Relaxed structures from a DFT study of an N vacancy near the interface of Si2N2O on Si(001)

They can include metastable forms and reference structures, such as a clean host or a free molecule. Learned potentials proposed many of the starting structures, and made any amorphous part.

A periodic cell (H16N99O50Si322, charge +3), relaxed in HSE06:
487
Lattice="11.5491 11.5491 0 -11.5491 11.5491 0 -0.0578 0.2343 28.0609" pbc="T T T"
N 8.156 11.62 0.021
O -4.169 7.44 0.094
O 7.267 7.573 0.082
N 11.291 11.642 0.235
N -0.226 11.765 0.162
N 3.515 14.898 0.345
Si -5.012 11.471 0.713
Si 6.491 11.525 0.726
Si -1.992 3.914 0.756
Si -10.142 11.732 0.782
Si -2.054 15.473 0.784
Si -5.635 7.612 0.855
Si 1.3 7.622 0.866
Si 5.821 7.687 0.881
Si 1.39 11.85 0.871
Si 1.373 19.274 0.929
Si -1.11 7.779 1.008
Si -1.841 11.623 0.988
Si 5.1 15.259 0.953
Si -1.065 19.333 1.027
Si 2.725 3.711 1.129
Si 9.657 11.601 1.074
Si 2.08 15.546 1.145
Si -6.403 15.344 1.221
Si -9.621 9.742 2.041
Si 1.902 9.725 1.968
Si -1.92 5.852 2.113
Si -5.566 9.617 2.117
Si 5.925 9.671 2.126
Si 5.822 13.381 2.143
Si -1.905 17.419 2.141
Si 1.885 5.75 2.176
Si -5.708 13.325 2.198
Si 5.584 17.261 2.208
Si -1.946 2.053 2.26
Si 5.698 5.806 2.282
Si -1.783 9.658 2.267
Si -9.642 13.447 2.34
Si -2.013 13.585 2.261
Si -1.809 21.176 2.304
Si 1.697 13.594 2.408
Si 1.934 17.494 2.382
Si -7.626 9.71 3.396
Si 3.865 9.718 3.373
Si -3.91 5.787 3.46
Si 3.817 13.445 3.505
Si -3.838 17.396 3.537
Si -0.033 2.026 3.646
Si -0.033 5.704 3.562
Si 3.784 5.846 3.611
Si -3.745 9.599 3.587
Si 7.764 9.596 3.593
Si 0.125 9.706 3.589
Si -7.653 13.322 3.588
Si -3.879 13.52 3.64
Si 7.67 13.548 3.591
Si -0.047 17.303 3.629
Si 0.112 21.282 3.616
Si -0.163 13.571 3.739
Si 3.832 17.455 3.713
Si -3.859 3.923 4.914
Si -3.846 7.68 4.919
Si 0.025 7.718 4.879
Si 3.828 7.826 4.872
Si -7.672 7.864 4.938
Si -3.82 11.553 4.939
Si 3.826 11.561 4.884
Si 7.72 11.579 4.902
Si -7.698 15.376 4.855
Si 3.844 15.406 4.882
Si -3.852 15.478 4.928
Si 0.007 19.302 4.928
Si 0.019 0.077 4.98
Si -0.019 3.894 5.02
Si -7.671 11.485 4.972
Si -0.009 11.592 4.993
Si -3.849 19.267 4.976
Si -0.053 15.467 5.062
Si 5.768 11.593 6.24
Si -1.964 3.901 6.313
Si 1.958 3.87 6.271
Si -1.908 7.715 6.272
Si -5.759 7.778 6.309
Si 1.929 7.758 6.272
Si 5.741 7.76 6.282
Si -9.605 11.591 6.318
Si -5.742 11.565 6.305
Si -1.931 11.569 6.337
Si 1.936 11.606 6.298
Si 9.618 11.599 6.304
Si 1.944 15.425 6.284
Si -5.794 15.463 6.251
Si 5.757 15.464 6.256
Si -1.914 19.306 6.322
Si 1.937 19.32 6.291
Si -1.981 15.471 6.356
Si 1.955 5.805 7.612
Si 5.738 5.818 7.639
Si 1.911 9.681 7.65
Si 5.759 9.699 7.639
Si -5.774 13.539 7.618
Si 5.769 13.536 7.607
Si 1.95 17.359 7.622
Si 5.751 17.369 7.642
Si -1.927 5.811 7.668
Si -1.94 9.643 7.673
Si -5.754 9.684 7.694
Si 9.61 9.689 7.681
Si -9.607 13.527 7.657
Si -1.945 13.523 7.67
Si 1.934 13.529 7.659
Si 9.602 13.528 7.659
Si -1.943 17.384 7.698
Si 1.908 21.227 7.678
Si -0.004 1.99 8.994
Si -3.87 5.813 9.01
Si 0.028 5.785 8.98
Si 3.833 5.807 9.019
Si -7.702 9.703 9.028
Si -0.001 9.677 9.019
Si 3.84 9.71 9.012
Si 7.667 9.711 9.025
Si -3.873 13.545 9.012
Si -0.004 13.541 9.003
Si 7.671 13.542 9.001
Si -7.687 13.562 8.999
Si 3.859 13.562 8.995
Si 0.024 17.341 8.992
Si -3.889 17.374 9.022
Si 3.837 17.356 9.016
Si -0.007 21.235 9.037
Si -3.853 9.695 9.058
Si 0.021 7.711 10.318
Si 3.839 7.753 10.326
Si -3.892 19.311 10.344
Si 0.013 19.264 10.328
Si 3.836 19.293 10.334
Si 0.005 3.889 10.396
Si -3.878 7.741 10.352
Si -11.555 11.64 10.368
Si -0.005 11.633 10.362
Si -7.7 11.667 10.367
Si -3.871 11.655 10.4
Si 3.845 11.668 10.364
Si 7.665 11.655 10.391
Si -7.723 15.446 10.419
Si -3.873 15.445 10.41
Si 0.005 15.442 10.404
Si 3.825 15.446 10.417
Si 7.674 15.439 10.403
Si -1.918 7.725 11.632
Si -1.931 19.272 11.632
Si -5.81 7.719 11.694
Si 5.735 7.735 11.698
Si 1.931 7.76 11.687
Si 9.616 11.65 11.717
Si -9.626 11.712 11.72
Si -1.922 11.658 11.723
Si 1.922 11.716 11.72
Si 1.927 19.305 11.694
Si -1.929 3.888 11.755
Si 1.902 3.896 11.813
Si -5.805 11.675 11.763
Si 5.739 11.68 11.763
Si -5.803 15.432 11.785
Si -1.927 15.444 11.765
Si 1.904 15.449 11.818
Si 5.745 15.432 11.784
Si -9.637 9.741 12.948
Si -1.915 9.659 12.938
Si 1.912 9.745 12.945
Si -1.921 21.201 12.938
Si -1.969 5.859 13.048
Si -5.841 9.674 12.968
Si 5.707 9.686 12.982
Si 1.928 5.875 13.106
Si -5.791 17.373 13.101
Si -1.964 17.412 13.063
Si 1.926 17.424 13.118
Si 5.75 17.369 13.107
Si -1.893 1.978 13.168
Si -1.882 13.535 13.177
Si -5.816 13.56 13.244
Si 5.726 13.564 13.246
Si -9.654 13.544 13.255
Si 1.894 13.549 13.262
Si -3.876 9.555 14.19
Si 7.677 9.553 14.203
Si -7.762 9.694 14.318
Si 3.78 9.719 14.325
Si 0.006 9.849 14.268
Si 0 21.376 14.266
Si -0.055 6.011 14.372
Si -0.048 17.556 14.398
Si -3.87 5.785 14.454
Si 3.861 5.816 14.491
Si -3.808 13.498 14.521
Si 7.734 13.497 14.518
Si -3.868 17.334 14.462
Si 3.855 17.365 14.506
Si -0.032 2.042 14.675
Si -7.751 13.533 14.69
Si -0.026 13.608 14.693
Si 3.795 13.55 14.703
Si -3.887 11.376 15.584
Si 7.664 11.38 15.591
Si -3.958 7.764 15.709
Si 3.784 7.826 15.697
Si -0.031 8.023 15.651
Si -3.945 19.308 15.725
Si 3.771 19.368 15.719
Si -0.017 19.567 15.676
Si -0.012 4.203 15.818
Si -3.741 3.902 15.889
Si -7.741 11.434 15.884
Si -0.106 11.514 15.939
Si 3.796 11.46 15.904
Si -3.723 15.451 15.897
Si 0.009 15.76 15.864
Si -0.114 23.043 15.924
Si 3.819 4.008 16.054
Si 3.806 15.573 16.082
Si -2.013 8.257 16.884
Si -5.698 10.689 16.887
Si 5.843 10.697 16.879
Si -1.998 19.791 16.91
Si 1.857 7.91 17.042
Si -5.897 8.187 17.045
Si 5.654 8.185 17.042
Si 1.856 19.442 17.102
Si -9.714 11.082 17.214
Si -2.181 11.137 17.155
Si 9.368 11.132 17.165
Si -5.648 15.212 17.211
Si 5.89 15.238 17.223
Si -1.828 4.44 17.292
Si 1.801 4.661 17.258
Si 1.83 11.142 17.265
Si -1.813 15.999 17.323
Si 1.808 16.225 17.343
N 1.704 6.33 17.964
N 1.9 9.479 17.98
N -2.46 9.613 18.045
O 9.303 12.549 18.039
O -2.255 12.564 18.007
N 1.903 21.018 18.014
N 9.09 9.609 18.053
N 1.696 17.889 18.053
H -1.513 3.388 18.28
N -5.46 13.738 18.253
N 6.07 13.758 18.264
H -1.493 14.931 18.294
O 1.477 3.509 18.415
Si -1.81 6.61 18.415
O -6.222 7.284 18.419
O 5.322 7.262 18.411
N -9.603 12.192 18.545
O 1.516 15.085 18.511
Si -1.773 18.168 18.472
N 1.933 12.232 18.638
N -5.253 16.228 18.622
N 6.298 16.255 18.63
Si -5.387 12.043 18.719
Si 6.131 12.057 18.705
N -3.302 7.186 19.083
N -3.281 18.732 19.113
Si 1.704 2.184 19.298
Si 5.504 5.976 19.394
Si 1.733 13.791 19.444
Si 5.5 17.553 19.418
Si -3.263 8.88 19.467
Si 8.295 8.879 19.477
Si -2.694 13.017 19.483
Si 8.817 12.988 19.503
Si -4.918 14.799 19.499
Si 6.625 14.823 19.505
Si 1.116 6.6 19.583
N -0.528 7.079 19.571
N -6.691 11.243 19.62
N 4.837 11.222 19.587
Si 1.66 9.486 19.68
Si -8.232 11.923 19.679
Si 3.308 11.919 19.733
Si 1.121 18.171 19.695
N -0.522 18.66 19.652
Si 1.651 21.085 19.723
H -3.644 6.703 19.906
N -4.047 12.04 19.881
N 7.454 12.025 19.879
N -8.209 13.633 19.884
H -3.627 18.247 19.932
N 4.112 5.134 19.995
O -4.728 9.437 19.985
O 6.802 9.384 19.97
N 3.366 13.624 20.016
N -3.313 14.573 19.959
N 8.228 14.554 19.972
N 4.105 16.727 20.012
O 0.094 9.676 20.074
O 0.08 21.276 20.09
N 2.107 7.925 20.305
N 2.099 19.539 20.375
O 10.034 12.658 20.527
O -1.422 12.755 20.455
N 2.543 10.631 20.645
Si -7.452 14.963 20.603
N 1.341 5.328 20.657
Si -0.711 8.397 20.678
Si 5.481 10.033 20.734
N -9.054 10.75 20.66
Si 4.108 15.012 20.678
Si -0.703 20.001 20.738
N 0.72 2.45 20.792
O -5.302 6.524 20.83
O 6.255 6.472 20.814
Si -6.034 10.079 20.791
O -5.872 14.642 20.834
N 1.342 16.936 20.807
N -2.319 8.806 20.926
O 5.701 14.706 20.851
N -2.321 20.405 20.944
N 0.807 14.097 20.956
Si 2.97 5.464 21.195
Si 3.001 17.097 21.258
N 4.717 8.6 21.449
Si 1.292 3.872 21.521
N -6.825 8.666 21.481
Si -0.74 2.032 21.599
Si -4.047 11.906 21.594
Si 7.426 11.895 21.59
Si -0.702 13.659 21.594
Si -3.102 14.831 21.655
Si 8.394 14.803 21.679
O -1.533 3.467 21.816
N 2.991 3.84 21.821
Si 3.05 8.156 21.768
O -1.505 15.086 21.789
Si 1.337 15.518 21.796
Si 3.063 19.783 21.831
N 3.053 15.499 21.893
N 5.965 11.136 21.996
N -5.547 11.246 22.033
H -3.858 4.45 22.118
Si -5.657 7.489 22.11
Si 5.928 7.471 22.062
O -0.061 8.067 22.139
H -3.882 15.982 22.093
O -0.075 19.772 22.229
Si 2.394 10.769 22.318
Si -9.103 10.991 22.336
N -2.838 10.983 22.352
N 8.612 10.986 22.395
N 3.026 6.583 22.465
Si -2.866 9.295 22.463
Si 8.672 9.306 22.488
N -3.482 13.338 22.479
N 7.951 13.329 22.501
N 3.066 18.221 22.533
N 7.218 8.38 22.774
N -4.38 8.491 22.752
O -7.933 12.008 22.751
O 1.063 11.453 22.863
O 3.575 11.658 22.882
N 2.508 9.22 22.999
N -8.982 9.424 22.984
O -10.343 11.816 22.952
H -5.225 14.035 23.142
N 0.789 4.109 23.17
N -0.801 13.007 23.218
N -0.927 1.432 23.27
Si 5.113 11.868 23.26
Si -6.413 12.039 23.271
H 6.006 14.079 23.344
N 5.398 6.406 23.446
Si -2.398 12.277 23.404
Si 9.009 12.278 23.446
N 5.128 13.582 23.374
N -6.16 6.406 23.476
N 0.796 15.888 23.454
H -4.749 8.828 23.64
N -6.103 13.736 23.555
Si -0.498 7.952 23.681
H 6.89 8.61 23.71
Si -0.492 19.662 23.789
O -3.578 6.02 23.865
Si 3.791 6.091 23.897
N -1.008 6.348 23.911
N -1.803 9.064 23.892
Si 0.807 12.68 23.889
N 2.178 13.73 23.949
O -3.697 17.276 24.05
Si 3.773 17.562 23.994
N -1.094 18.086 24.002
N -1.857 20.72 23.952
Si 0.521 1.102 24.14
Si -0.313 4.865 24.177
Si 3.854 14.187 24.29
Si 1.968 3.837 24.367
N 3.561 4.378 24.353
N 3.493 15.9 24.445
Si -0.243 16.7 24.462
Si -5.007 5.986 24.612
Si 2.038 9.271 24.643
Si -6.798 14.748 24.703
Si 1.883 15.277 24.67
Si -5.148 17.403 24.655
Si 2.21 20.965 24.65
Si -2.334 5.858 24.836
N 0.831 7.995 24.785
N -6.22 11.384 24.837
H 1.386 10.508 24.945
H -9.627 10.788 24.949
N 5.463 11.401 24.855
N -3.016 11.554 24.907
Si -2.367 17.465 24.912
N 0.877 19.826 24.854
N 1.58 2.313 25.034
N -1.669 4.239 25.003
N 8.486 11.609 24.979
H -6.517 10.444 25.069
N -1.655 15.911 25.082
H 5.489 10.442 25.161
Si -2.3 10.016 25.258
Si 9.025 10.007 25.302
O -5.49 15.817 25.264
O 6.588 16.06 25.289
N 3.247 6.781 25.353
O -11.311 11.75 25.432
N 3.195 18.364 25.411
N 0.986 5.083 25.512
O 0.57 12.316 25.455
Si 1.551 6.789 25.732
O -8.076 9.307 25.741
O -5.052 7.145 25.753
O 3.217 9.278 25.826
O 6.337 6.853 25.913
O 7.773 9.119 25.901
N 0.643 17.141 25.913
Si 1.508 18.579 25.887
N -7.365 13.703 25.963
N 4.112 13.654 25.957
O -3.379 9.162 26.129
Si -6.156 12.467 26.131
Si 5.412 12.574 26.099
O -2.583 6.632 26.235
O -1.087 10.498 26.234
N -4.712 13.452 26.232
N 6.867 13.554 26.213
N 1.617 14.838 26.334
O -2.693 18.293 26.265
Si -3.287 12.478 26.392
N -1.786 13.29 26.357
Si -1.748 3.379 26.471
O 10.051 10.331 26.534
Si -0.565 12.041 26.54
Si 8.223 12.548 26.462
N 9.81 13.242 26.455
Si -8.986 13.635 26.515
Si -1.818 14.982 26.486
Si -3.79 7.684 26.609
Si -3.974 19.225 26.596
Si 3.438 7.904 26.672
Si 10.792 11.798 26.668
Si 6.921 15.215 26.652
Si 3.557 19.504 26.66
Si -4.76 15.048 26.82
Si 0.863 4.342 27.099
Si 2.926 14.012 27.136
N 1.881 7.376 27.324
Si 0.772 15.995 27.274
N -3.087 3.908 27.383
O -9.338 12.353 27.433
N -3.244 15.471 27.387
N 1.997 19.25 27.403
N 2.252 3.542 27.454
O -6.16 11.643 27.525
O 5.427 11.712 27.489
N -0.629 4.053 27.67
O -6.809 8.009 27.721
H -1.563 8.152 27.656
O -5.962 15.604 27.701
N -0.799 15.553 27.722
O 5.869 15.825 27.666
H -1.558 19.658 27.686
O 4.586 7.99 27.768
O 2.384 12.59 27.766
N -3.419 11.799 28.017

A periodic cell (H16N99O50Si322, charge +2, net moment 1 μB), relaxed in HSE06:
487
Lattice="11.5491 11.5491 0 -11.5491 11.5491 0 -0.0578 0.2343 28.0609" pbc="T T T"
N 8.144 11.609 0.01
O -4.174 7.447 0.095
O 7.288 7.561 0.092
N 11.276 11.634 0.23
N -0.23 11.764 0.164
N 3.511 14.896 0.347
Si -1.978 3.893 0.717
Si -5.02 11.472 0.716
Si 6.484 11.519 0.72
Si -10.157 11.741 0.779
Si -2.062 15.47 0.779
Si -5.639 7.612 0.857
Si 1.331 7.628 0.852
Si 5.831 7.695 0.87
Si 1.386 11.845 0.876
Si 5.101 15.253 0.948
Si 1.371 19.274 0.93
Si -1.088 7.769 0.999
Si -1.847 11.616 0.989
Si -1.067 19.332 1.029
Si 2.74 3.684 1.108
Si 9.646 11.601 1.064
Si 2.076 15.544 1.147
Si -6.404 15.335 1.225
Si -9.626 9.746 2.034
Si 1.9 9.722 1.978
Si 1.906 5.722 2.136
Si -1.91 5.833 2.086
Si -5.57 9.616 2.119
Si 5.927 9.671 2.129
Si 5.817 13.376 2.143
Si -1.908 17.417 2.139
Si -5.703 13.323 2.204
Si 5.59 17.256 2.203
Si -1.961 2.054 2.252
Si 5.689 5.809 2.275
Si -1.778 9.646 2.259
Si -9.646 13.444 2.34
Si -2.017 13.582 2.259
Si -1.813 21.179 2.3
Si 1.694 13.592 2.409
Si 1.933 17.493 2.381
Si -3.895 5.784 3.446
Si -7.632 9.712 3.394
Si 3.866 9.721 3.377
Si -0.017 5.7 3.529
Si 3.815 13.444 3.504
Si -3.847 17.399 3.529
Si -0.042 2.025 3.636
Si 3.775 5.857 3.603
Si -3.742 9.595 3.582
Si 7.765 9.597 3.595
Si 0.123 9.707 3.591
Si -7.656 13.322 3.586
Si -3.878 13.515 3.644
Si 7.667 13.542 3.59
Si -0.049 17.302 3.627
Si 0.109 21.283 3.612
Si -0.167 13.57 3.738
Si 3.835 17.453 3.707
Si -7.698 15.384 4.846
Si -3.858 3.924 4.906
Si -3.844 7.675 4.911
Si 0.03 7.708 4.864
Si 3.832 7.827 4.873
Si -7.672 7.864 4.933
Si -3.817 11.548 4.939
Si 3.827 11.562 4.886
Si 7.717 11.579 4.905
Si 3.844 15.406 4.88
Si -3.855 15.48 4.924
Si 0.006 19.304 4.925
Si 0.016 0.081 4.975
Si -0.018 3.899 5.003
Si -7.67 11.487 4.971
Si -0.012 11.591 4.994
Si -3.849 19.266 4.975
Si -0.055 15.467 5.061
Si 5.767 11.593 6.243
Si -5.797 15.463 6.247
Si -1.961 3.904 6.303
Si 1.956 3.871 6.261
Si -1.904 7.711 6.262
Si -5.757 7.777 6.302
Si 1.928 7.758 6.266
Si 5.742 7.762 6.283
Si -9.607 11.591 6.314
Si -5.741 11.562 6.303
Si -1.931 11.567 6.339
Si 1.935 11.605 6.298
Si 9.619 11.599 6.303
Si 1.943 15.425 6.282
Si 5.759 15.465 6.252
Si -1.914 19.306 6.32
Si 1.936 19.319 6.287
Si -1.984 15.472 6.354
Si 1.954 5.804 7.606
Si 5.737 5.818 7.637
Si 1.909 9.679 7.647
Si 5.759 9.699 7.642
Si -5.774 13.539 7.614
Si 5.769 13.538 7.606
Si 1.949 17.36 7.62
Si 5.751 17.369 7.638
Si -1.928 5.811 7.662
Si -1.938 9.638 7.669
Si -5.753 9.682 7.691
Si 9.609 9.689 7.68
Si -9.608 13.529 7.651
Si -1.947 13.524 7.669
Si 1.933 13.529 7.657
Si 9.603 13.532 7.654
Si -1.944 17.384 7.697
Si 1.907 21.228 7.674
Si -0.003 1.992 8.99
Si -3.87 5.814 9.007
Si 0.027 5.785 8.976
Si 3.831 5.807 9.015
Si -7.702 9.703 9.024
Si -0.001 9.675 9.018
Si 3.838 9.709 9.011
Si 7.667 9.713 9.026
Si -3.875 13.545 9.012
Si -0.005 13.542 9.002
Si 7.673 13.544 8.998
Si -7.688 13.563 8.995
Si 3.858 13.563 8.994
Si 0.023 17.342 8.991
Si -3.89 17.374 9.021
Si 3.837 17.357 9.014
Si -0.007 21.235 9.035
Si -3.851 9.693 9.055
Si 0.02 7.709 10.317
Si 3.837 7.752 10.325
Si 7.656 7.762 10.344
Si 0.013 19.264 10.328
Si 3.835 19.294 10.333
Si 0.005 3.89 10.394
Si -3.879 7.741 10.351
Si -11.555 11.642 10.366
Si -0.006 11.633 10.36
Si -7.7 11.668 10.364
Si -3.871 11.654 10.398
Si 3.844 11.668 10.362
Si 7.666 11.658 10.39
Si -7.724 15.446 10.417
Si -3.874 15.446 10.41
Si 0.004 15.442 10.404
Si 3.825 15.447 10.416
Si 7.674 15.441 10.401
Si -1.919 7.725 11.632
Si -1.931 19.273 11.632
Si -5.811 7.72 11.694
Si 5.734 7.735 11.697
Si 1.93 7.759 11.687
Si -9.625 11.713 11.719
Si -1.924 11.657 11.722
Si 1.921 11.715 11.719
Si 9.617 11.652 11.716
Si 1.927 19.306 11.694
Si -1.929 3.889 11.754
Si 1.902 3.897 11.812
Si -5.806 11.675 11.761
Si 5.738 11.681 11.761
Si -5.805 15.432 11.785
Si -1.928 15.445 11.765
Si 1.903 15.45 11.817
Si 5.744 15.434 11.783
Si -9.637 9.743 12.948
Si -1.917 9.659 12.939
Si 1.911 9.745 12.946
Si -1.92 21.203 12.937
Si -1.97 5.859 13.048
Si -5.842 9.675 12.969
Si 5.707 9.687 12.98
Si 1.927 5.875 13.107
Si -5.793 17.374 13.101
Si -1.965 17.413 13.062
Si 1.925 17.425 13.117
Si 5.749 17.37 13.107
Si -1.893 1.98 13.167
Si -1.884 13.535 13.176
Si -5.817 13.56 13.244
Si 5.725 13.565 13.245
Si -9.654 13.545 13.255
Si 1.894 13.549 13.261
Si -3.877 9.556 14.193
Si 7.677 9.556 14.202
Si -7.764 9.698 14.32
Si 3.78 9.718 14.325
Si 0.004 9.847 14.269
Si 0.001 21.379 14.267
Si -0.056 6.01 14.373
Si -0.049 17.558 14.397
Si -3.871 5.787 14.455
Si 3.86 5.815 14.494
Si -3.81 13.498 14.521
Si 7.733 13.499 14.518
Si -3.87 17.336 14.461
Si 3.854 17.366 14.507
Si -0.033 2.043 14.676
Si -7.751 13.534 14.692
Si -0.027 13.608 14.692
Si 3.795 13.551 14.703
Si -3.89 11.377 15.587
Si 7.664 11.382 15.591
Si -3.958 7.765 15.712
Si 3.782 7.826 15.699
Si -0.034 8.022 15.652
Si -3.945 19.31 15.723
Si 3.771 19.371 15.721
Si -0.016 19.569 15.676
Si -0.013 4.203 15.821
Si -3.743 3.903 15.89
Si -7.743 11.437 15.889
Si -0.11 11.514 15.937
Si 3.796 11.459 15.903
Si -3.725 15.452 15.896
Si 0.009 15.761 15.862
Si -0.114 23.046 15.926
Si 3.818 4.008 16.059
Si 3.806 15.573 16.083
Si -2.014 8.255 16.89
Si -5.701 10.692 16.893
Si 5.843 10.7 16.881
Si -1.998 19.793 16.908
Si 1.852 7.906 17.044
Si -5.897 8.188 17.048
Si 5.655 8.186 17.042
Si 1.856 19.446 17.104
Si -9.717 11.09 17.224
Si -2.184 11.137 17.158
Si 9.368 11.134 17.166
Si -5.648 15.213 17.215
Si 5.89 15.239 17.227
Si -1.83 4.442 17.293
Si 1.798 4.66 17.266
Si 1.827 11.143 17.26
Si -1.814 15.998 17.32
Si 1.807 16.228 17.342
N 1.698 6.328 17.967
N 1.894 9.479 17.974
N -2.463 9.613 18.047
O -2.257 12.562 18.012
O 9.304 12.551 18.038
N 1.901 21.021 18.016
N 9.091 9.608 18.05
N 1.697 17.891 18.052
H -1.517 3.387 18.278
N -5.458 13.739 18.255
N 6.071 13.76 18.264
H -1.495 14.93 18.288
O 1.472 3.508 18.419
Si -1.809 6.61 18.423
O -6.222 7.283 18.421
O 5.327 7.263 18.409
O 1.511 15.09 18.51
Si -1.772 18.167 18.468
N -9.608 12.198 18.555
N 1.934 12.24 18.625
N -5.247 16.23 18.622
N 6.298 16.256 18.633
Si -5.39 12.045 18.727
Si 6.135 12.06 18.709
N -3.303 7.188 19.087
N -3.282 18.73 19.105
Si 1.703 2.192 19.317
Si 5.506 5.978 19.395
Si 1.731 13.793 19.44
Si 5.5 17.554 19.422
Si -3.264 8.882 19.475
Si 8.295 8.877 19.475
Si -2.695 13.014 19.489
Si 8.824 12.991 19.506
Si -4.914 14.801 19.501
Si 6.627 14.824 19.508
Si 1.116 6.593 19.594
N -0.53 7.071 19.58
N -6.693 11.244 19.628
N 4.839 11.227 19.589
N -0.521 18.655 19.648
Si 1.653 9.483 19.674
Si -8.236 11.926 19.688
Si 3.308 11.922 19.724
Si 1.123 18.17 19.695
Si 1.649 21.085 19.727
H -3.646 6.705 19.91
N -4.05 12.042 19.888
N 7.46 12.027 19.878
N -8.204 13.636 19.885
H -3.629 18.246 19.924
N 4.115 5.137 19.988
O -4.729 9.439 19.991
O 6.804 9.388 19.962
N 3.364 13.628 20.008
N -3.31 14.573 19.96
N 8.229 14.556 19.974
N 4.104 16.728 20.013
O 0.088 9.669 20.069
O 0.076 21.27 20.088
N 2.107 7.925 20.298
N 2.1 19.538 20.375
O 10.048 12.668 20.521
O -1.422 12.752 20.457
N 2.531 10.637 20.625
Si -7.448 14.967 20.605
N 1.347 5.325 20.668
Si -0.712 8.391 20.687
Si 5.485 10.035 20.736
N -9.061 10.75 20.664
Si 4.107 15.012 20.677
Si -0.705 19.994 20.737
N 0.734 2.457 20.814
O -5.303 6.526 20.833
O 6.257 6.474 20.814
Si -6.035 10.082 20.803
O -5.867 14.645 20.834
N 1.342 16.934 20.807
N -2.319 8.806 20.93
O 5.699 14.704 20.85
N -2.324 20.393 20.94
N 0.805 14.096 20.953
Si 2.978 5.465 21.198
Si 3.001 17.096 21.261
N 4.719 8.602 21.443
N -6.825 8.666 21.487
Si -0.733 2.037 21.61
Si 1.305 3.877 21.562
Si -4.051 11.907 21.603
Si 7.435 11.893 21.59
Si -0.702 13.656 21.598
Si -3.103 14.83 21.659
Si 8.399 14.801 21.684
O -1.532 3.468 21.812
N 3.008 3.848 21.823
Si 3.052 8.158 21.762
O -1.504 15.084 21.79
Si 1.336 15.516 21.796
Si 3.062 19.784 21.834
N 3.052 15.496 21.892
N 5.974 11.136 21.996
N -5.549 11.249 22.045
H -3.861 4.444 22.121
Si -5.656 7.489 22.117
Si 5.924 7.469 22.068
O -0.062 8.069 22.146
H -3.88 15.984 22.092
O -0.075 19.761 22.225
Si 2.389 10.777 22.299
Si -9.11 10.993 22.341
N -2.839 10.984 22.353
N 8.628 10.983 22.379
N 3.036 6.591 22.462
Si -2.862 9.295 22.47
Si 8.672 9.303 22.484
N -3.484 13.34 22.484
N 7.958 13.324 22.5
N 3.064 18.22 22.535
O -7.931 12.006 22.737
N 7.214 8.384 22.772
N -4.377 8.489 22.758
O 3.577 11.676 22.833
O 1.062 11.46 22.853
N 2.504 9.232 22.974
N -8.988 9.423 22.984
O -10.341 11.82 22.965
N 0.797 4.126 23.198
N -0.803 13.005 23.221
H -5.248 14.054 23.161
N -0.923 1.43 23.274
Si 5.108 11.87 23.253
Si -6.422 12.047 23.281
Si -2.401 12.276 23.41
Si 9.018 12.269 23.445
N 5.132 13.583 23.378
H 6.011 14.078 23.359
N -6.162 6.404 23.479
N 5.397 6.406 23.45
N 0.796 15.882 23.454
N -6.123 13.744 23.569
Si -0.489 7.954 23.696
H 6.886 8.62 23.706
H -4.739 8.814 23.653
Si -0.494 19.653 23.786
O -3.583 6.009 23.875
Si 3.785 6.096 23.908
N -1.016 6.362 23.928
N -1.798 9.073 23.894
Si 0.806 12.677 23.892
N -1.859 20.709 23.945
N 2.179 13.725 23.952
Si 3.772 17.559 23.997
N -1.096 18.077 23.997
O -3.701 17.268 24.051
Si 0.534 1.121 24.156
Si -0.289 4.894 24.222
Si 3.856 14.184 24.296
N 3.543 4.391 24.365
N 3.49 15.897 24.444
Si 1.931 3.883 24.46
Si -0.245 16.693 24.461
Si -5.011 5.972 24.617
Si 2.053 9.279 24.623
Si -6.833 14.752 24.718
Si 1.882 15.272 24.671
Si -5.153 17.396 24.66
Si 2.205 20.961 24.652
Si -2.335 5.843 24.846
N 0.851 8.005 24.784
N -6.243 11.396 24.85
N 5.425 11.388 24.85
N 0.875 19.817 24.85
H 1.403 10.515 24.938
N -3.025 11.552 24.909
Si -2.369 17.457 24.91
N 1.574 2.318 25.043
N -1.659 4.238 25.007
H -9.632 10.78 24.958
N 8.46 11.581 24.957
H -6.539 10.456 25.082
N -1.655 15.901 25.078
H 5.334 10.432 25.157
Si -2.308 10.013 25.26
Si 9.019 9.993 25.295
O -5.498 15.813 25.267
O 6.566 16.041 25.28
N 3.264 6.805 25.362
O -11.305 11.741 25.429
N 3.192 18.355 25.415
N 0.986 5.113 25.53
O 0.561 12.313 25.457
O -8.077 9.297 25.737
O 3.294 9.321 25.741
Si 1.567 6.803 25.763
O -5.063 7.13 25.761
O 6.345 6.837 25.924
O 7.776 9.101 25.9
N 0.639 17.136 25.912
Si 1.504 18.573 25.887
N -7.391 13.72 25.988
N 4.105 13.652 25.961
O -3.39 9.153 26.12
Si -6.187 12.484 26.145
Si 5.398 12.561 26.096
O -2.596 6.621 26.244
O -1.099 10.498 26.241
N -4.726 13.45 26.24
N 6.852 13.531 26.193
N 1.613 14.835 26.335
O -2.683 18.281 26.266
Si -3.302 12.476 26.395
Si 8.21 12.527 26.442
N 9.791 13.208 26.415
N -1.796 13.285 26.359
Si -1.724 3.349 26.467
Si -0.573 12.038 26.543
Si -1.823 14.976 26.485
O -1.501 21.87 26.52
Si -3.797 7.676 26.609
Si 3.474 7.973 26.64
Si -9.033 13.686 26.551
Si 6.92 15.192 26.639
Si -3.966 19.211 26.602
Si 10.788 11.791 26.657
Si 3.553 19.499 26.661
Si -4.769 15.051 26.815
Si 2.921 14.009 27.139
Si 0.854 4.609 27.332
N 1.924 7.529 27.303
Si 0.766 15.991 27.275
N -3.095 3.871 27.361
O -9.354 12.366 27.443
N -3.247 15.47 27.382
N 1.991 19.247 27.403
N 2.207 3.578 27.471
O -6.174 11.648 27.536
O 5.41 11.703 27.489
N -0.647 3.95 27.671
O -6.818 8.007 27.727
O 4.632 8.055 27.732
H -1.555 8.158 27.652
N -0.804 15.547 27.721
O -5.954 15.614 27.709
O 5.866 15.801 27.657
H -1.555 19.658 27.687
O 2.379 12.587 27.77
N -3.427 11.794 28.02
